Relaxed crystal structures

Y4SnN3 (P63/mmc), relaxed in r2SCAN:
{"group": "P6_3/mmc", "cell": {"a": 3.506, "c": 26.522}, "sites": [["Y", "4e", 0, 0, 0.1547], ["Y", "4f", "1/3", "2/3", 0.0514], ["Sn", "2c", "1/3", "2/3", 0.25], ["N", "2a", 0, 0, 0], ["N", "4f", "1/3", "2/3", 0.6086]]}
